Relaxed crystal structures

FeSb3(PO4)6 (R3), relaxed in r2SCAN+U:
{"group": "R3", "cell": {"a": 8.322, "c": 22.278}, "sites": [["Fe", "3a", 0, 0, 0.0038], ["Sb", "3a", 0, 0, 0.2145], ["Sb", "3a", 0, 0, 0.5002], ["Sb", "3a", 0, 0, 0.7094], ["P", "9b", 0.0027, 0.2859, 0.1059], ["P", "9b", -0.002, 0.7128, 0.6087], ["O", "9b", 0.0808, 0.2189, 0.7601], ["O", "9b", 0.0805, 0.2206, 0.0576], ["O", "9b", -0.007, 0.8014, 0.5484], ["O", "9b", -0.0236, 0.8061, 0.2691], ["O", "9b", 0.1445, 0.46, 0.8337], ["O", "9b", 0.1991, 0.7534, 0.3251], ["O", "9b", 0.1898, 0.7521, 0.6222], ["O", "9b", 0.1297, 0.4972, 0.1153]]}

Fe2P2O7 (P-1), relaxed in r2SCAN+U:
{"group": "P-1", "cell": {"a": 4.502, "b": 5.254, "c": 5.525, "alpha": 103.67, "beta": 97.92, "gamma": 99.14}, "sites": [["Fe", "2i", 0.4825, 0.3184, 0.6994], ["P", "2i", 0.0915, 0.7843, 0.7868], ["O", "1a", 0, 0, 0], ["O", "2i", 0.2125, 0.3812, 0.3699], ["O", "2i", 0.2761, 0.9355, 0.6356], ["O", "2i", 0.2788, 0.6226, 0.9196]]}

FeP3O9 (Cc), relaxed in r2SCAN+U:
{"group": "Cc", "cell": {"a": 13.205, "b": 19.171, "c": 9.456, "beta": 126.96}, "sites": [["Fe", "4a", 0, 0.0786, 0], ["Fe", "4a", 0.0022, 0.4108, 0.0027], ["Fe", "4a", 0.4811, 0.2564, 0.9662], ["P", "4a", 0.1295, 0.1949, 0.3043], ["P", "4a", 0.131, 0.1365, 0.8134], ["P", "4a", 0.1442, 0.4728, 0.8358], ["P", "4a", 0.2245, 0.3552, 0.708], ["P", "4a", 0.2522, 0.3136, 0.256], ["P", "4a", 0.266, 0.0206, 0.7769], ["P", "4a", 0.3479, 0.1379, 0.6556], ["P", "4a", 0.352, 0.1989, 0.1529], ["P", "4a", 0.3627, 0.469, 0.6765], ["O", "4a", 0.0184, 0.2132, 0.3006], ["O", "4a", 0.0314, 0.1084, 0.8261], ["O", "4a", 0.0477, 0.4644, 0.8683], ["O", "4a", 0.0883, 0.1688, 0.6427], ["O", "4a", 0.1004, 0.1622, 0.1405], ["O", "4a", 0.1265, 0.4691, 0.2187], ["O", "4a", 0.1294, 0.3073, 0.565], ["O", "4a", 0.1329, 0.3365, 0.0843], ["O", "4a", 0.1511, 0.0141, 0.1232], ["O", "4a", 0.1523, 0.401, 0.761], ["O", "4a", 0.2168, 0.1435, 0.4647], ["O", "4a", 0.2163, 0.1912, 0.9675], ["O", "4a", 0.2209, 0.26, 0.3548], ["O", "4a", 0.232, 0.0772, 0.8652], ["O", "4a", 0.2622, 0.4079, 0.6158], ["O", "4a", 0.2813, 0.4763, 0.021], ["O", "4a", 0.3329, 0.0625, 0.709], ["O", "4a", 0.3348, 0.2712, 0.2159], ["O", "4a", 0.3383, 0.3672, 0.3875], ["O", "4a", 0.3399, 0.3254, 0.8723], ["O", "4a", 0.3546, 0.1903, 0.7773], ["O", "4a", 0.3654, 0.0225, 0.4297], ["O", "4a", 0.3743, 0.1428, 0.2775], ["O", "4a", 0.3958, 0.5013, 0.3451], ["O", "4a", 0.4514, 0.21, 0.1268], ["O", "4a", 0.4544, 0.1377, 0.6417], ["O", "4a", 0.4718, 0.4462, 0.6792]]}

Fe3(P2O7)2 (P21/c), relaxed in r2SCAN+U:
{"group": "P2_1/c", "cell": {"a": 7.198, "b": 7.792, "c": 9.363, "beta": 110.41}, "sites": [["Fe", "2a", 0, 0, 0], ["Fe", "4e", 0.1961, 0.1311, 0.533], ["P", "4e", 0.1175, 0.7111, 0.8038], ["P", "4e", 0.4049, 0.0542, 0.2948], ["O", "4e", 0.0115, 0.2184, 0.8652], ["O", "4e", 0.0382, 0.5767, 0.8915], ["O", "4e", 0.1532, 0.6224, 0.3867], ["O", "4e", 0.2767, 0.1369, 0.1431], ["O", "4e", 0.3188, 0.6353, 0.7967], ["O", "4e", 0.3808, 0.1517, 0.4268], ["O", "4e", 0.381, 0.5206, 0.1871]]}

Fe4(P4O13)(PO4)(P2O7) (P-1), relaxed in r2SCAN+U:
{"group": "P-1", "cell": {"a": 10.224, "b": 10.208, "c": 10.637, "alpha": 108.47, "beta": 111.65, "gamma": 104.99}, "sites": [["Fe", "2i", -0.0009, 0.4046, 0.2373], ["Fe", "2i", 0.0138, 0.168, 0.3864], ["Fe", "2i", 0.4861, 0.3268, 0.9124], ["Fe", "2i", 0.5011, 0.1206, 0.4234], ["P", "2i", 0.2284, 0.6772, 0.615], ["P", "2i", 0.2426, 0.4653, 0.7416], ["P", "2i", 0.249, 0.1083, 0.9751], ["P", "2i", 0.2522, 0.0376, 0.5484], ["P", "2i", 0.2651, 0.2755, 0.2652], ["P", "2i", 0.3041, 0.5584, 0.2373], ["P", "2i", 0.3095, 0.8768, 0.0656], ["O", "2i", 0.1121, 0.0005, 0.8219], ["O", "2i", 0.118, 0.7152, 0.6742], ["O", "2i", 0.1289, 0.4843, 0.1634], ["O", "2i", 0.1326, 0.4946, 0.7984], ["O", "2i", 0.133, 0.2808, 0.2976], ["O", "2i", 0.1377, 0.7775, 0.9614], ["O", "2i", 0.1357, 0.8997, 0.5398], ["O", "2i", 0.1402, 0.5617, 0.4509], ["O", "2i", 0.1464, 0.0617, 0.4219], ["O", "2i", 0.165, 0.3245, 0.5924], ["O", "2i", 0.1829, 0.1567, 0.0897], ["O", "2i", 0.3148, 0.6065, 0.7146], ["O", "2i", 0.338, 0.1722, 0.705], ["O", "2i", 0.3517, 0.9365, 0.2314], ["O", "2i", 0.3495, 0.0255, 0.0362], ["O", "2i", 0.3531, 0.253, 0.9924], ["O", "2i", 0.3565, 0.5738, 0.1264], ["O", "2i", 0.36, 0.4362, 0.2857], ["O", "2i", 0.3602, 0.8205, 0.6557], ["O", "2i", 0.3739, 1.0007, 0.5083], ["O", "2i", 0.3816, 0.7047, 0.3818], ["O", "2i", 0.3752, 0.2318, 0.3604], ["O", "2i", 0.3846, 0.4746, 0.8692], ["O", "2i", 0.4132, 0.8051, 0.0335]]}
